Relaxed structures: amorphous SiO2/HfO2 with an oxide layer of 75% B and 25% Ta

Each slab has the added oxide between SiO2 below and HfO2 above. Learned potentials melted, quenched and relaxed it. DFT then relaxed only its middle, for up to 12 steps.

A slab (B6Hf24O110Si24Ta2), relaxed in r2SCAN:
166
Lattice="10.5 0 0 0 10.5 0 0 0 29" pbc="T T F"
O 7.008 1.477 5.351
O 7.602 4.289 5.384
O 7.91 9.407 5.437
O 3.692 1.853 5.551
O 8.846 6.849 5.61
O 3.615 4.779 5.652
O 2.352 7.379 5.727
O 5.194 10.15 5.755
O 0.074 8.82 5.96
Si 6.789 10.482 5.996
Si 7.038 2.917 6.121
O 2.514 9.981 6.053
Si 9.007 8.393 6.162
Si 3.836 0.393 6.305
Si 3.943 3.288 6.306
Si 7.943 5.652 6.257
Si 1.629 8.667 6.448
Si 2.973 6.073 6.474
O 6.534 6.389 6.569
O 5.534 3.272 6.662
O 1.665 5.462 7.225
O 8.116 2.613 7.287
O 2.869 3.189 7.536
O 4.109 6.675 7.48
O 8.678 5.124 7.621
O 6.96 10.434 7.616
O 0.127 3.354 7.839
O 8.649 8.45 7.761
O 3.984 0.674 7.911
Si 5.672 6.67 7.9
Si 1.584 4.051 8.004
Si 9.042 3.619 8.135
O 1.655 8.47 8.074
Si 7.398 9.168 8.537
O 6.181 8.06 8.596
O 5.913 5.393 8.868
Si 3.645 0.733 9.493
Si 1.408 9.05 9.543
O 10.421 9.644 9.472
O 1.649 4.282 9.595
O 8.78 3.304 9.673
O 2.475 10.199 9.826
O 3.113 2.159 10.016
O 7.878 9.577 10.024
O 4.036 4.606 10.383
Si 5.489 5.239 10.448
O 4.908 0.37 10.466
Si 2.79 3.647 10.534
Si 9.345 9.918 10.633
O 9.528 0.984 10.926
O 1.473 8.076 10.861
Si 8.992 2.491 11.04
O 6.583 4.257 11.1
O 5.421 6.523 11.452
B 6.442 3.023 11.624
O 7.567 2.282 11.756
O 10.034 3.352 11.891
O 9.759 8.991 11.92
Si 4.939 0.889 12.015
O 5.231 2.501 11.98
O 2.228 3.686 12.036
Si 0.749 8.397 12.296
O 3.503 0.659 12.709
O 6.173 0.241 12.838
Si 0.866 3.255 12.779
B 5.093 6.371 12.793
O 1.048 1.696 13.181
O 0.685 7.028 13.176
O 1.502 9.548 13.168
O 4.734 5.165 13.335
Si 2.122 0.508 13.528
O 5.129 7.501 13.571
O 0.61 4.392 13.91
Si 6.776 0.721 14.262
Si 0.969 5.914 14.345
O 7.461 2.233 14.387
O 8.024 10.219 14.648
B 5.081 7.632 14.94
O 8.247 5.011 15.029
O 2.421 5.988 14.983
O 8.328 7.388 14.983
O 2.318 0.709 15.128
O 2.902 3.034 15.09
Hf 3.978 4.684 15.095
B 8.934 6.182 15.163
O 5.616 0.716 15.342
O 10.296 6.235 15.502
O 5.032 8.824 15.512
B 2.136 2.023 15.593
O 5.532 3.439 15.802
Ta 7.469 3.461 15.806
O 5.122 6.459 15.758
Ta 8.685 9.013 15.935
O 10.346 9.831 16.419
O 1.158 2.28 16.5
O 8.728 2.558 16.869
Hf 5.309 10.204 16.994
O 7.223 9.332 17.074
B 0.768 9.667 17.437
O 6.526 1.472 17.54
O 6.65 4.619 17.528
O 3.954 4.747 17.54
O 3.968 1.273 17.643
O 1.21 4.903 17.599
O 9.073 7.907 17.565
O 9.261 4.951 17.711
O 1.274 8.387 17.709
Hf 10.497 3.248 17.764
Hf 5.202 6.407 17.818
O 4.391 8.284 17.881
Hf 5.231 2.972 17.964
Hf 0.026 6.557 18.071
O 1.206 0.158 18.251
O 6.771 6.719 18.997
Hf 2.609 1.275 19.128
Hf 2.54 4.742 19.129
Hf 2.829 8.203 19.15
Hf 7.803 8.569 19.138
Hf 7.699 1.284 19.196
O 1.398 2.966 19.241
Hf 7.888 4.803 19.163
O 6.48 10.086 19.29
O 1.513 6.561 19.447
O 9.178 2.982 19.521
O 6.604 3.068 19.498
O 3.897 3.06 19.583
O 3.983 6.424 19.556
O 9.058 10.135 19.571
O 9.252 6.504 19.686
O 3.525 10.027 19.695
O 2.727 1.297 21.277
O 7.976 1.28 21.276
O 2.727 4.791 21.27
O 7.976 4.78 21.271
O 2.726 8.299 21.274
O 7.976 8.283 21.275
O 0.006 1.29 21.473
O 5.256 1.288 21.47
O 0.006 4.787 21.472
O 5.256 4.788 21.466
O 0.004 8.293 21.474
O 5.256 8.291 21.468
Hf 4.14 3.038 21.756
Hf 9.392 3.037 21.758
Hf 4.144 6.54 21.752
Hf 9.394 6.537 21.757
Hf 4.139 10.04 21.759
Hf 9.39 10.04 21.761
Hf 1.476 1.293 22.864
Hf 6.725 1.283 22.861
Hf 1.481 4.79 22.859
Hf 6.729 4.783 22.856
Hf 1.478 8.293 22.861
Hf 6.727 8.283 22.859
O 2.774 3.046 23.232
O 8.021 3.031 23.229
O 2.777 6.543 23.225
O 8.026 6.527 23.23
O 2.772 10.044 23.234
O 8.021 10.028 23.235
O 0.331 3.042 23.288
O 5.58 3.036 23.283
O 0.336 6.542 23.283
O 5.583 6.536 23.28
O 0.329 10.045 23.29
O 5.579 10.036 23.287

A slab (B6Hf24O110Si24Ta2), relaxed in r2SCAN:
166
Lattice="10.5 0 0 0 10.5 0 0 0 29" pbc="T T F"
O 0.666 5.363 5.205
O 9.705 2.914 5.287
O 4.953 0.424 5.646
O 2.442 7.147 5.575
O 10.183 0.298 5.714
O 7.594 1.298 5.725
O 0.193 8.203 5.811
O 2.316 9.972 5.812
Si 10.303 4.247 6.021
Si 0.956 6.766 6.028
Si 9.18 1.547 6.064
O 4.221 5.457 6.053
O 5.508 2.968 6.181
Si 6.073 1.426 6.328
O 6.653 5.391 6.318
O 4.506 8.368 6.273
Si 0.749 9.684 6.277
Si 3.874 9.891 6.348
O 9.153 5.271 6.479
Si 3.725 6.947 6.511
Si 5.353 4.503 6.698
O 0.578 3.699 7.342
Si 7.882 5.614 7.324
O 0.909 6.389 7.628
O 9.308 1.839 7.662
O 6.154 0.969 7.893
O 0.769 9.697 7.91
O 3.804 10.355 7.912
O 7.91 7.113 7.974
O 3.369 6.848 8.107
O 5.13 4.514 8.319
Si 10.492 2.656 8.437
O 7.689 4.542 8.545
O 1.204 1.643 8.815
Si 2.011 6.292 8.813
Si 4.909 0.551 8.862
Si 0.99 0.085 9.237
Si 6.316 4.751 9.404
O 4.387 1.927 9.542
O 2.251 4.826 9.535
Si 7.751 7.176 9.592
O 9.875 3.345 9.759
O 6.418 6.279 9.963
O 1.53 7.243 10.035
O 5.274 10.079 10.102
O 10.154 0.062 10.171
O 9.066 6.454 10.221
O 2.2 10.087 10.199
O 7.664 8.631 10.278
O 6.141 3.705 10.599
Si 4.945 2.652 10.884
Si 2.418 4.391 11.117
Si 10.012 3.401 11.376
O 3.677 3.456 11.469
Si 1.628 7.037 11.646
O 1.09 3.644 11.657
Si 5.251 10.434 11.697
Si 10.015 0.404 11.755
O 5.605 1.521 11.846
Si 9.22 6.255 11.826
Si 2.285 9.9 11.818
O 2.598 5.777 11.945
Si 7.745 8.808 11.91
O 9.582 1.958 11.993
O 9.139 4.626 12.043
O 0.177 6.754 12.288
O 2.219 8.364 12.295
O 8.889 9.89 12.323
O 3.749 10.362 12.313
O 0.989 0.177 12.432
O 6.298 9.397 12.387
O 8.118 7.3 12.472
O 7.758 2.883 14.409
O 6.97 0.606 14.496
B 7.897 1.565 14.792
O 6.095 5.229 14.942
O 8.809 5.997 14.938
O 7.685 8.854 15.153
B 6.94 9.986 15.333
Ta 7.876 4.485 15.493
O 8.923 1.17 15.631
B 5.041 5.548 15.696
O 4.155 4.516 16.049
O 4.905 6.843 16.22
O 3.117 1.82 16.305
Hf 8.491 7.492 16.298
O 1.745 9.557 16.297
O 6.13 10.079 16.425
O 9.254 3.678 16.494
O 10.33 8.056 16.668
Ta 4.583 2.862 16.894
O 6.451 3.317 16.962
B 0.951 8.73 17.052
O 7.556 5.739 17.163
Hf 9.369 1.889 17.363
B 4.433 7.204 17.439
Hf 2.461 0.42 17.562
O 0.662 1.129 17.939
O 4.764 1.113 18.107
O 3.683 6.354 18.22
O 7.721 8.325 18.178
O 4.767 8.362 18.158
O 7.958 0.636 18.352
O 1.395 8.686 18.376
Hf 6.31 9.979 18.363
O 1.247 3.496 18.526
O 4.277 3.615 18.599
Hf 7.038 4.571 18.745
O 8.382 3.084 18.828
Hf 2.543 4.813 19.135
O 0.579 5.83 19.451
O 2.705 1.019 19.645
O 8.723 5.613 19.646
O 6.194 6.174 19.75
B 9.988 5.073 19.866
Hf 1.005 2.147 19.991
Hf 7.926 7.526 20.01
Hf 4.511 2.011 20.052
Hf 4.479 7.397 20.092
Hf 1.208 7.707 20.11
O 6.09 0.718 20.202
Hf 7.898 1.711 20.186
O 9.805 1.191 20.324
O 6.31 3.331 20.412
O 2.833 6.229 20.544
O 9.789 8.343 20.499
O 6.279 8.665 20.473
O 2.821 3.438 20.616
O 10.115 3.916 20.572
O 2.933 8.747 20.574
O 1.074 2.304 22.217
O 4.577 2.301 22.212
O 8.075 2.305 22.212
O 1.082 7.554 22.199
O 4.577 7.553 22.21
O 8.076 7.555 22.203
O 1.082 4.829 22.401
O 4.579 4.829 22.402
O 8.079 4.832 22.4
O 1.08 10.084 22.396
O 4.581 10.08 22.408
O 8.078 10.082 22.403
Hf 2.83 3.713 22.695
Hf 6.329 3.715 22.691
Hf 9.828 3.717 22.696
Hf 2.829 8.966 22.688
Hf 6.33 8.967 22.693
Hf 9.829 8.97 22.681
Hf 1.078 1.049 23.797
Hf 4.58 1.052 23.797
Hf 8.079 1.053 23.796
Hf 1.082 6.306 23.785
Hf 4.581 6.3 23.792
Hf 8.08 6.305 23.788
O 2.829 2.345 24.172
O 6.327 2.346 24.166
O 9.822 2.349 24.173
O 2.832 5.155 24.217
O 6.33 5.153 24.216
O 9.831 5.16 24.215
O 2.824 7.598 24.162
O 6.332 7.595 24.165
O 9.83 7.6 24.152
O 2.825 10.403 24.216
O 6.332 10.403 24.224
O 9.831 10.405 24.213

A slab (B6Hf24O110Si24Ta2), relaxed in r2SCAN:
166
Lattice="10.5 0 0 0 10.5 0 0 0 29" pbc="T T F"
O 9.567 7.525 5.048
O 6.724 8.22 5.027
O 1.742 6.793 5.504
O 4.538 7.1 5.548
Si 8.147 7.855 5.816
Si 0.199 6.823 6.027
Si 5.357 8.448 5.965
O 7.968 3.675 6.197
O 10.166 5.298 6.276
Si 3.17 6.574 6.277
O 4.016 9.436 6.308
O 6.979 1.038 6.489
O 5.403 3.307 6.477
O 3.407 5.007 6.528
O 8.493 9.266 6.598
O 7.877 6.436 6.661
Si 6.842 2.643 6.825
Si 8.683 5.002 6.883
O 6.141 8.973 7.322
Si 7.304 10.127 7.31
Si 4.506 4.257 7.444
O 0.11 7.643 7.429
O 3.148 7.397 7.681
Si 3.329 9.028 7.756
O 1.824 9.548 8.005
O 6.963 2.756 8.435
O 5.345 5.358 8.357
O 3.683 3.305 8.455
O 8.854 4.557 8.456
Si 0.592 8.653 8.592
O 7.638 0.006 8.837
O 9.391 1.949 9.082
O 4.172 9.455 9.072
O 10.077 9.801 9.076
Si 8.321 3.187 9.212
Si 9.061 0.422 9.555
O 0.913 7.727 9.87
Si 3.724 3.144 10.015
Si 5.124 5.711 9.963
O 4.855 2.01 10.227
O 4.422 7.129 10.161
Si 4.2 8.679 10.519
O 4.121 4.603 10.605
O 2.374 2.624 10.706
O 7.872 3.236 10.774
O 6.476 5.728 10.866
O 9.221 0.459 11.178
O 2.777 8.906 11.236
B 5.026 1.305 11.379
Si 1.388 8.089 11.376
O 5.324 9.117 11.606
O 6.352 1.118 11.726
Si 7.028 2.568 11.988
O 3.924 0.97 12.132
Si 2.535 1.868 12.141
O 0.297 9.056 12.087
O 1.611 6.707 12.172
Si 10.372 0.101 12.293
O 1.212 1.003 12.302
O 5.715 3.443 12.421
Si 6.843 5.981 12.436
O 7.139 7.561 12.638
O 8.096 5.091 12.913
Si 6.051 8.72 13.014
O 2.835 3.05 13.229
O 7.992 2.497 13.318
O 5.66 5.635 13.521
O 9.696 0.402 13.717
O 6.851 9.964 13.682
Ta 4.457 3.877 13.824
Si 1.966 6.594 13.761
Si 8.351 3.95 14.057
O 3.276 5.674 14.081
O 5.119 8.18 14.221
O 2.235 8.103 14.256
O 9.918 4.006 14.36
O 0.681 5.993 14.51
O 5.042 2.34 14.727
Ta 8.133 0.27 14.762
B 0.086 4.948 15.11
Hf 4.993 6.532 15.33
O 7.426 4.093 15.36
O 4.777 4.524 15.696
O 1.485 0.262 15.821
O 8.768 9.49 15.84
Hf 2.477 9.079 15.94
O 7.464 1.482 16.003
O 0.461 2.275 16.288
Hf 6.046 2.932 16.343
O 0.113 4.836 16.46
B 0.635 0.959 16.597
O 3.545 7.162 16.578
O 8.812 7.035 16.82
O 6.465 6.392 16.869
O 4.102 9.822 16.882
O 1.11 8.453 17.105
B 7.829 6.274 17.245
Si 0.126 3.472 17.32
Hf 9.729 8.679 17.499
O 5.089 1.405 17.595
O 10.399 0.415 17.663
B 4.563 0.131 17.815
B 3.311 6.835 17.907
O 9.215 3.121 18.073
O 5.521 3.745 18.308
O 2.132 6.438 18.344
O 1.3 3.588 18.406
O 7.951 5.414 18.354
O 8.272 9.688 18.617
O 4.418 6.987 18.762
Hf 5.99 5.661 18.944
Hf 9.11 1.09 19.216
O 4.583 10.366 19.19
O 10.04 7.823 19.485
Hf 5.232 2.064 19.551
O 7.359 2.122 19.654
Hf 8.633 4.026 19.904
O 6.616 7.455 19.859
O 3.372 2.456 20.074
Hf 1.408 6.94 20.102
O 10.104 2.541 20.329
Hf 1.608 3.368 20.302
Hf 4.887 8.56 20.252
Hf 8.281 8.679 20.344
O 10.182 5.171 20.534
O 2.888 8.277 20.463
O 6.732 4.771 20.554
O 2.565 5.171 20.587
O 9.702 10.298 20.613
O 6.544 9.83 20.71
O 1.299 1.397 22.204
O 4.811 1.398 22.201
O 8.304 1.404 22.201
O 1.308 6.646 22.196
O 4.803 6.649 22.198
O 8.303 6.651 22.196
O 1.305 4.117 22.392
O 4.804 4.119 22.389
O 8.304 4.124 22.396
O 1.302 9.369 22.393
O 4.803 9.371 22.398
O 8.303 9.374 22.392
Hf 3.054 5.235 22.679
Hf 6.553 5.238 22.679
Hf 10.055 5.236 22.679
Hf 3.053 10.483 22.684
Hf 6.553 10.489 22.686
Hf 10.053 10.489 22.685
Hf 1.303 2.65 23.787
Hf 4.805 2.652 23.783
Hf 8.304 2.651 23.788
Hf 1.302 7.897 23.782
Hf 4.803 7.898 23.785
Hf 8.302 7.901 23.781
O 3.056 1.355 24.153
O 6.558 1.357 24.161
O 10.051 1.356 24.162
O 3.054 3.796 24.209
O 6.551 3.8 24.208
O 10.055 3.799 24.21
O 3.054 6.602 24.154
O 6.552 6.606 24.153
O 10.056 6.605 24.15
O 3.05 9.045 24.212
O 6.553 9.047 24.211
O 10.051 9.046 24.209

A slab (B6Hf24O110Si24Ta2), relaxed in r2SCAN:
166
Lattice="10.5 0 0 0 10.5 0 0 0 29" pbc="T T F"
O 8.241 4.316 5.201
O 5.349 4.508 5.333
O 0.232 5.026 5.32
O 10.277 2.437 5.722
O 2.716 5.594 5.734
O 0.695 7.567 5.79
Si 9.689 3.949 5.906
Si 6.854 4.629 6.015
O 0.072 10.287 5.969
Si 1.188 6.043 6.138
O 2.595 9.152 6.149
O 8.18 1.117 6.163
Si 3.985 4.705 6.259
O 5.634 1.477 6.382
Si 9.772 1.103 6.521
O 3.477 3.138 6.497
O 6.851 6.189 6.525
Si 0.996 9.025 6.457
O 5.046 8.304 6.962
Si 7.044 1.832 7.077
Si 4.295 1.884 7.195
O 6.988 3.467 7.167
Si 3.743 9.258 7.299
O 3.729 0.395 7.512
O 9.613 4.097 7.534
O 4.532 5.652 7.509
Si 5.669 6.847 7.465
O 0.929 5.877 7.749
O 0.747 9.041 8.068
O 9.845 1.242 8.172
O 7.288 1.22 8.573
O 4.702 2.615 8.579
Si 10.188 5.199 8.572
O 3.22 8.6 8.692
O 8.946 6.193 8.856
O 6.398 7.083 8.89
Si 8.735 1.455 9.338
Si 1.696 8.539 9.317
O 0.455 4.651 9.87
O 5.707 4.677 9.906
Si 4.875 3.285 10.04
O 1.61 7.072 10.023
O 8.691 2.849 10.218
Si 6.067 6.213 10.241
O 9.091 8.437 10.258
O 9.231 0.409 10.442
Si 8.846 6.858 10.39
O 1.092 9.534 10.462
O 3.373 3.507 10.625
Si 0.921 5.862 10.864
Si 10.018 9.596 10.91
O 5.662 2.376 11.124
O 7.457 6.388 11.051
O 4.914 6.813 11.22
O 10.004 6.38 11.432
Si 8.847 2.792 11.858
O 1.865 5.22 11.964
Si 2.929 4.002 12.106
O 10.419 2.644 12.189
O 7.84 1.602 12.355
Si 6.24 1.845 12.538
O 9.99 9.561 12.52
B 0.994 2.065 12.803
O 8.331 4.06 12.754
O 4.209 4.693 12.798
O 5.452 0.49 12.893
O 2.194 2.762 12.908
Ta 4.795 6.565 13.108
O 0.893 0.825 13.336
O 5.376 8.376 13.463
B 10.295 10.491 13.48
O 6.135 2.957 13.76
O 6.341 5.865 13.941
O 3.097 6.865 13.937
Si 5.668 9.85 14.038
O 0.78 6.284 14.239
Ta 7.375 4.235 14.415
B 2.135 5.981 14.392
O 9.497 0.068 14.564
O 7.171 10.106 14.56
O 8.962 5.677 14.815
B 8.45 9.682 14.789
O 2.555 4.81 14.952
B 10.344 5.713 15.059
O 8.696 8.443 15.248
O 4.58 10.125 15.212
O 8.249 3.015 15.565
O 0.256 2.416 15.797
Hf 1.972 3.262 16.038
Hf 7.822 6.925 16.108
O 3.127 1.655 16.186
O 0.295 5.18 16.222
O 6.621 5.138 16.349
Si 4.374 0.675 16.398
Si 9.365 2.434 16.61
O 6.193 7.926 16.56
O 5.732 1.49 16.729
O 8.952 1.079 17.35
O 8.957 6.659 17.753
O 4.22 10.286 17.848
O 9.458 3.576 17.86
O 1.681 3.873 17.868
O 4.291 3.646 18.013
Hf 5.452 5.342 18.044
O 4.08 6.944 18.006
O 0.089 9.584 18.058
Hf 0.21 5.353 18.219
O 1.055 7.275 18.314
Hf 5.571 8.536 18.304
Hf 5.779 2.206 18.549
B 0.872 8.649 18.584
O 6.739 3.956 18.928
O 7.424 9.138 18.888
Hf 9.018 0.024 19.086
O 6.456 6.777 19.11
O 7.389 1.509 19.422
O 2.057 1.735 19.491
Hf 2.872 3.607 19.544
O 1.896 8.968 19.516
Hf 3.08 0.132 19.628
Hf 8.525 3.235 19.633
Hf 2.876 6.987 19.616
Hf 8.34 7.245 19.599
O 1.696 5.303 19.798
O 9.403 5.275 19.938
O 4.534 1.7 20.026
O 4.278 5.27 20.021
O 4.394 8.724 20.042
O 9.786 1.706 20.072
O 9.613 8.694 20.128
O 3.211 3.497 21.701
O 8.461 3.49 21.701
O 3.21 6.991 21.701
O 8.46 6.994 21.701
O 3.209 10.49 21.699
O 8.459 10.493 21.702
O 0.49 3.491 21.897
O 5.739 3.491 21.899
O 0.488 6.987 21.898
O 5.739 6.993 21.896
O 0.486 10.49 21.897
O 5.74 10.492 21.898
Hf 4.627 1.741 22.181
Hf 9.875 1.741 22.183
Hf 4.625 5.242 22.184
Hf 9.875 5.239 22.184
Hf 4.625 8.743 22.183
Hf 9.874 8.739 22.183
Hf 1.963 3.491 23.287
Hf 7.213 3.491 23.288
Hf 1.962 6.988 23.287
Hf 7.211 6.992 23.286
Hf 1.961 10.489 23.284
Hf 7.213 10.491 23.288
O 0.818 1.741 23.71
O 3.259 1.743 23.652
O 6.067 1.741 23.712
O 8.51 1.744 23.659
O 0.816 5.239 23.713
O 3.259 5.244 23.659
O 6.066 5.243 23.711
O 8.507 5.242 23.656
O 0.818 8.739 23.707
O 3.26 8.741 23.658
O 6.068 8.744 23.71
O 8.51 8.742 23.659

A slab (B6Hf24O110Si24Ta2), relaxed in r2SCAN:
166
Lattice="10.5 0 0 0 10.5 0 0 0 29" pbc="T T F"
O 6.974 1.133 5.254
O 4.211 0.313 5.435
O 9.504 0.503 5.444
O 8.792 3.213 5.444
O 1.548 0.157 5.479
Si 8.408 1.641 5.843
O 10.424 8.464 5.972
Si 5.689 0.572 6.105
O 9.564 5.928 6.093
Si 0.152 10.073 6.138
Si 2.854 0.858 6.151
O 3.076 2.492 6.226
Si 8.686 4.574 6.389
O 7.142 5.053 6.371
O 6.045 9.573 6.599
Si 9.586 7.378 6.87
O 4.683 4.481 6.988
O 8.088 7.968 6.969
O 5.433 1.809 7.142
Si 4.251 2.934 7.287
Si 5.97 5.375 7.435
O 8.391 1.663 7.478
O 5.741 6.997 7.514
Si 6.633 8.383 7.512
O 2.651 0.529 7.761
O 0.504 2.255 7.816
O 0.215 10.229 7.774
O 9.149 4.119 7.883
Si 9.465 2.589 8.28
Si 1.196 0.878 8.395
O 10.138 7.206 8.403
O 3.826 2.789 8.827
O 6.43 4.784 8.871
O 6.766 9.087 8.954
O 3.33 5.144 9.564
Si 0.098 6.67 9.817
O 9.522 2.576 9.897
O 10.46 5.09 9.884
O 1.622 7.163 9.89
O 1.393 0.808 9.98
Si 3.101 3.587 9.995
O 1.569 3.259 10.299
Si 6.708 5.38 10.412
O 6.825 6.985 10.435
Si 2.889 6.397 10.479
Si 6.83 8.618 10.517
Si 0.053 3.658 10.574
O 3.998 7.533 10.603
O 9.779 7.205 11.084
O 8.018 4.787 11.179
O 8.153 9.155 11.297
O 0.3 9.548 11.325
Si 1.522 0.072 11.409
O 3.785 3.052 11.355
O 5.525 4.947 11.443
O 5.609 9.268 11.367
O 2.985 9.903 11.508
Si 4.112 8.742 11.701
Si 9.589 8.626 11.819
O 2.486 5.671 11.868
O 10.159 3.726 12.148
Si 4.758 3.842 12.324
Si 8.789 4.515 12.59
O 1.241 1.043 12.733
O 5.61 2.743 13.117
O 3.894 8.088 13.147
B 2.824 5.55 13.18
O 9.158 5.826 13.445
O 9.74 8.545 13.417
O 3.907 4.674 13.493
O 7.99 3.519 13.555
O 2.2 6.199 14.14
O 9.095 0.699 14.178
Ta 0.272 1.478 14.331
Si 6.662 3.067 14.322
B 0.121 8.123 14.399
O 6.738 9.75 14.485
O 1.313 8.71 14.672
B 9.227 6.137 14.787
Hf 3.123 7.818 14.946
O 10.476 3.238 14.969
Si 7.749 0.331 15.093
O 2.241 3.576 15.074
O 7.004 1.778 15.218
O 5.912 4.171 15.231
O 10.154 7.091 15.192
B 6.133 8.719 15.245
B 1.025 3.976 15.544
O 4.802 8.78 15.528
O 6.977 7.717 15.645
Ta 4.023 3.995 15.726
O 8.476 5.533 15.731
O 0.888 0.758 15.876
O 4.265 2.166 16.024
O 3.961 6.127 16.013
O 0.862 4.927 16.482
O 8.161 10.469 16.595
Hf 7.529 6.551 17.134
O 2.301 7.708 17.543
O 3.855 4.168 17.606
O 2.135 2.476 17.781
Hf 0.789 1.052 17.922
O 9.461 1.957 17.874
O 6.215 2.81 17.934
O 6.023 5.268 17.917
O 9.357 7.212 17.885
O 5.809 7.692 17.892
Hf 4.167 1.684 17.992
Hf 0.755 6.268 17.952
Hf 4.195 6.327 17.96
Hf 7.501 1.121 18.143
B 6.711 4.073 18.071
O 8.04 4.399 18.273
O 2.781 0.082 18.398
O 5.578 0.239 18.416
O 0.339 9.853 18.891
O 2.574 5.68 19.019
O 0.31 4.738 19.159
O 7.859 9.963 19.233
Hf 2.253 8.855 19.252
Hf 9.369 3.336 19.393
Hf 2.258 3.711 19.383
Hf 9.311 8.574 19.415
Hf 6.006 8.919 19.38
O 4.073 7.934 19.726
O 0.654 2.243 19.838
O 3.874 2.474 19.808
O 0.642 7.531 19.805
O 7.813 2.134 19.893
O 7.55 7.556 19.868
O 2.33 3.538 21.496
O 5.841 3.535 21.499
O 9.338 3.537 21.499
O 2.334 8.785 21.491
O 5.842 8.785 21.493
O 9.336 8.786 21.492
O 2.332 1.008 21.691
O 5.838 1.008 21.688
O 9.335 1.009 21.693
O 2.336 6.257 21.691
O 5.834 6.256 21.687
O 9.333 6.256 21.692
Hf 0.584 2.124 21.982
Hf 4.085 2.122 21.975
Hf 7.586 2.126 21.98
Hf 0.584 7.371 21.973
Hf 4.086 7.372 21.976
Hf 7.585 7.374 21.974
Hf 2.333 4.786 23.083
Hf 5.834 4.788 23.082
Hf 9.334 4.787 23.085
Hf 2.333 10.033 23.078
Hf 5.837 10.037 23.078
Hf 9.334 10.034 23.079
O 4.081 3.491 23.447
O 0.587 8.737 23.448
O 4.086 8.74 23.446
O 7.588 8.74 23.449
O 0.584 0.679 23.509
O 4.085 0.681 23.5
O 7.584 0.683 23.507
O 0.586 3.49 23.459
O 7.59 3.491 23.457
O 0.583 5.933 23.506
O 4.086 5.934 23.509
O 7.581 5.935 23.506
